Relaxed surfaces of ZnCd4Te5 (R3m)

Miller indices refer to the conventional cell with roughly a = 4.5 Å, c = 55.8 Å. A slab's termination, or an adsorbate's site, needn't be the most stable one. Unless it was free, the lattice is the bulk crystal's, which may come from another functional.

A (11-20) slab with O added as an adsorbate (16 Cd, 1 O, 20 Te and 4 Zn atoms), relaxed in r2SCAN+rVV10 with the first 20 atoms held:
41
Lattice="7.8682 0 0 2.6227 18.6466 0 0 0 21.194" pbc="T T F"
Te 7.871 2.599 5.645
Te 5.251 6.447 5.611
Te 2.604 10.266 5.614
Te 7.817 14.057 5.618
Te 5.191 17.889 6.003
Cd 5.55 3.84 6.52
Cd 2.913 7.656 6.5
Cd 8.124 11.447 6.516
Cd 5.51 15.205 6.63
Zn 0.262 0.243 6.676
Cd 1.208 3.573 7.969
Cd 6.426 7.328 7.982
Cd 3.771 11.113 8.002
Cd 9.019 14.96 7.973
Zn 6.446 18.621 8.18
Te 3.852 2.627 8.342
Te 1.219 6.396 8.3
Te 6.429 10.161 8.298
Te 9.041 17.796 8.303
Te 3.766 13.939 8.362
Te 5.014 17.771 10.282
Te 7.777 2.588 10.354
Te 5.169 6.372 10.391
Te 2.528 10.127 10.392
Te 7.826 13.947 10.385
Zn 10.372 18.562 10.476
Cd 5.142 3.55 10.721
Cd 2.509 7.301 10.711
Cd 7.744 11.111 10.682
Cd 5.21 14.965 10.734
Zn 3.797 0.328 12.083
Cd 4.303 11.313 12.147
Cd 9.772 14.998 12.051
Cd 1.59 3.831 12.161
Cd 6.888 7.598 12.178
O 7.561 17.544 12.372
Te 9.458 17.671 12.757
Te 3.929 2.642 13.078
Te 1.352 6.419 13.093
Te 6.65 10.193 13.083
Te 4.172 13.897 13.11

A (11-20) slab with O added as an adsorbate (16 Cd, 1 O, 20 Te and 4 Zn atoms), relaxed in r2SCAN+rVV10 with the first 20 atoms held:
41
Lattice="7.8682 0 0 2.6227 18.6466 0 0 0 21.194" pbc="T T F"
Te 7.871 2.599 5.645
Te 5.251 6.447 5.611
Te 2.604 10.266 5.614
Te 7.817 14.057 5.618
Te 5.191 17.889 6.003
Cd 5.55 3.84 6.52
Cd 2.913 7.656 6.5
Cd 8.124 11.447 6.516
Cd 5.51 15.205 6.63
Zn 0.262 0.243 6.676
Cd 1.208 3.573 7.969
Cd 6.426 7.328 7.982
Cd 3.771 11.113 8.002
Cd 9.019 14.96 7.973
Zn 6.446 18.621 8.18
Te 3.852 2.627 8.342
Te 1.219 6.396 8.3
Te 6.429 10.161 8.298
Te 9.041 17.796 8.303
Te 3.766 13.939 8.362
Te 7.754 2.554 10.266
Te 7.678 13.992 10.317
Te 5.12 6.459 10.424
Te 2.468 10.194 10.4
Te 5.131 17.822 10.403
Zn 10.379 18.584 10.49
Cd 5.177 3.627 10.73
Cd 2.412 7.342 10.736
Cd 7.69 11.181 10.667
Cd 5.06 14.995 10.72
Zn 4.259 0.229 12.02
Cd 6.714 7.943 12.142
Cd 4.107 11.576 12.146
Cd 9.41 15.23 12.063
Cd 1.623 3.324 12.251
Te 9.177 17.903 12.708
O 8.32 4.937 12.908
Te 4.074 2.575 13.086
Te 6.48 10.514 13.089
Te 3.855 14.154 13.099
Te 1.126 6.72 13.158

A (11-20) slab with O added as an adsorbate (16 Cd, 1 O, 20 Te and 4 Zn atoms), relaxed in r2SCAN+rVV10 with the first 20 atoms held:
41
Lattice="7.8682 0 0 2.6227 18.6466 0 0 0 21.194" pbc="T T F"
Te 7.871 2.599 5.645
Te 5.251 6.447 5.611
Te 2.604 10.266 5.614
Te 7.817 14.057 5.618
Te 5.191 17.889 6.003
Cd 5.55 3.84 6.52
Cd 2.913 7.656 6.5
Cd 8.124 11.447 6.516
Cd 5.51 15.205 6.63
Zn 0.262 0.243 6.676
Cd 1.208 3.573 7.969
Cd 6.426 7.328 7.982
Cd 3.771 11.113 8.002
Cd 9.019 14.96 7.973
Zn 6.446 18.621 8.18
Te 3.852 2.627 8.342
Te 1.219 6.396 8.3
Te 6.429 10.161 8.298
Te 9.041 17.796 8.303
Te 3.766 13.939 8.362
Te 7.725 2.668 10.317
Te 7.583 14.233 10.334
Te 2.193 10.614 10.423
Te 5.057 17.909 10.396
Zn 7.702 0.042 10.512
Te 5.342 6.565 10.498
Cd 5.123 3.73 10.703
Cd 7.348 11.487 10.671
Cd 4.928 15.114 10.742
Cd 2.605 6.946 10.803
O 1.521 8.848 10.88
Zn 4.185 0.325 12.012
Cd 7.414 8.003 11.957
Cd 9.39 15.31 12.136
Cd 1.533 3.761 12.21
Cd 4.122 11.492 12.27
Te 9.108 17.994 12.72
Te 3.947 2.675 13.02
Te 6.526 10.422 13.085
Te 3.824 14.142 13.11
Te 1.36 6.304 13.23

A (11-20) slab with S added as an adsorbate (16 Cd, 1 S, 20 Te and 4 Zn atoms), relaxed in r2SCAN+rVV10 with the first 20 atoms held:
41
Lattice="7.8682 0 0 2.6227 18.6466 0 0 0 21.194" pbc="T T F"
Te 7.871 2.599 5.645
Te 5.251 6.447 5.611
Te 2.604 10.266 5.614
Te 7.817 14.057 5.618
Te 5.191 17.889 6.003
Cd 5.55 3.84 6.52
Cd 2.913 7.656 6.5
Cd 8.124 11.447 6.516
Cd 5.51 15.205 6.63
Zn 0.262 0.243 6.676
Cd 1.208 3.573 7.969
Cd 6.426 7.328 7.982
Cd 3.771 11.113 8.002
Cd 9.019 14.96 7.973
Zn 6.446 18.621 8.18
Te 3.852 2.627 8.342
Te 1.219 6.396 8.3
Te 6.429 10.161 8.298
Te 9.041 17.796 8.303
Te 3.766 13.939 8.362
Te 5.028 17.792 10.32
Te 7.783 2.605 10.356
Te 5.178 6.355 10.387
Te 2.535 10.114 10.387
Te 7.811 13.947 10.367
Zn 10.335 18.6 10.457
Cd 5.134 3.53 10.726
Cd 2.522 7.286 10.712
Cd 7.756 11.103 10.68
Cd 5.188 14.969 10.748
Cd 9.746 14.988 12.038
Cd 1.632 3.79 12.18
Cd 6.909 7.568 12.174
Cd 4.308 11.293 12.153
Zn 3.787 0.146 12.293
Te 9.796 17.689 12.858
Te 3.959 2.571 13.066
Te 1.374 6.39 13.09
Te 6.661 10.169 13.071
Te 4.146 13.877 13.109
S 7.476 17.089 13.27

A (11-20) slab with S added as an adsorbate (16 Cd, 1 S, 20 Te and 4 Zn atoms), relaxed in r2SCAN+rVV10 with the first 20 atoms held:
41
Lattice="7.8682 0 0 2.6227 18.6466 0 0 0 21.194" pbc="T T F"
Te 7.871 2.599 5.645
Te 5.251 6.447 5.611
Te 2.604 10.266 5.614
Te 7.817 14.057 5.618
Te 5.191 17.889 6.003
Cd 5.55 3.84 6.52
Cd 2.913 7.656 6.5
Cd 8.124 11.447 6.516
Cd 5.51 15.205 6.63
Zn 0.262 0.243 6.676
Cd 1.208 3.573 7.969
Cd 6.426 7.328 7.982
Cd 3.771 11.113 8.002
Cd 9.019 14.96 7.973
Zn 6.446 18.621 8.18
Te 3.852 2.627 8.342
Te 1.219 6.396 8.3
Te 6.429 10.161 8.298
Te 9.041 17.796 8.303
Te 3.766 13.939 8.362
Te 7.739 13.974 10.34
Te 5.111 17.756 10.322
Te 7.767 2.604 10.358
Te 5.162 6.372 10.394
Te 2.508 10.148 10.394
Zn 10.398 18.605 10.443
Cd 5.119 3.546 10.729
Cd 2.506 7.319 10.711
Cd 7.728 11.141 10.678
Cd 5.086 14.92 10.759
Cd 1.595 3.817 12.182
Cd 6.867 7.635 12.18
Cd 4.212 11.389 12.198
Cd 9.463 15.097 12.194
Zn 3.851 0.137 12.256
S 10.204 17.646 12.507
Te 3.919 2.577 13.056
Te 1.33 6.426 13.078
Te 6.585 10.243 13.063
Te 3.948 13.98 13.13
Te 8.049 17.237 13.66

A (11-20) slab with S added as an adsorbate (16 Cd, 1 S, 20 Te and 4 Zn atoms), relaxed in r2SCAN+rVV10 with the first 20 atoms held:
41
Lattice="7.8682 0 0 2.6227 18.6466 0 0 0 21.194" pbc="T T F"
Te 7.871 2.599 5.645
Te 5.251 6.447 5.611
Te 2.604 10.266 5.614
Te 7.817 14.057 5.618
Te 5.191 17.889 6.003
Cd 5.55 3.84 6.52
Cd 2.913 7.656 6.5
Cd 8.124 11.447 6.516
Cd 5.51 15.205 6.63
Zn 0.262 0.243 6.676
Cd 1.208 3.573 7.969
Cd 6.426 7.328 7.982
Cd 3.771 11.113 8.002
Cd 9.019 14.96 7.973
Zn 6.446 18.621 8.18
Te 3.852 2.627 8.342
Te 1.219 6.396 8.3
Te 6.429 10.161 8.298
Te 9.041 17.796 8.303
Te 3.766 13.939 8.362
Te 7.702 13.931 10.315
Te 7.947 2.63 10.425
Te 5.181 6.429 10.449
Te 2.496 10.059 10.39
Te 5.18 17.833 10.438
Cd 5.281 3.584 10.526
Zn 10.398 18.628 10.53
Cd 7.744 11.104 10.683
Cd 5.098 14.988 10.718
Cd 2.445 7.167 10.766
Zn 4.386 0.216 12.033
Cd 9.446 15.185 12.043
Cd 4.142 11.454 12.126
Cd 6.809 7.791 12.278
Te 9.261 17.852 12.749
Cd 7.695 4.11 12.836
Te 4.05 2.663 12.885
Te 6.522 10.395 13.092
Te 3.885 14.05 13.054
Te 1.21 6.461 13.176
S 5.996 3.039 14.262

A (11-20) slab (16 Cd, 20 Te and 4 Zn atoms), relaxed in r2SCAN+rVV10 with the first 20 atoms held:
40
Lattice="7.8682 0 0 2.6227 18.6466 0 0 0 21.194" pbc="T T F"
Te 7.871 2.599 5.645
Te 5.251 6.447 5.611
Te 2.604 10.266 5.614
Te 7.817 14.057 5.618
Te 5.191 17.889 6.003
Cd 5.55 3.84 6.52
Cd 2.913 7.656 6.5
Cd 8.124 11.447 6.516
Cd 5.51 15.205 6.63
Zn 0.262 0.243 6.676
Cd 1.208 3.573 7.969
Cd 6.426 7.328 7.982
Cd 3.771 11.113 8.002
Cd 9.019 14.96 7.973
Zn 6.446 18.621 8.18
Te 3.852 2.627 8.342
Te 1.219 6.396 8.3
Te 6.429 10.161 8.298
Te 9.041 17.796 8.303
Te 3.766 13.939 8.362
Te 7.7 13.944 10.336
Te 7.783 2.629 10.352
Te 5.149 6.399 10.396
Te 2.492 10.165 10.398
Te 5.105 17.802 10.394
Zn 10.377 18.622 10.518
Cd 5.138 3.576 10.725
Cd 2.488 7.334 10.714
Cd 7.701 11.118 10.693
Cd 5.084 14.966 10.721
Zn 4.189 0.254 12.023
Cd 9.437 15.214 12.073
Cd 1.603 3.845 12.18
Cd 6.837 7.661 12.2
Cd 4.18 11.455 12.184
Te 9.119 17.9 12.695
Te 3.929 2.611 13.052
Te 1.309 6.454 13.085
Te 6.531 10.274 13.082
Te 3.88 14.067 13.078
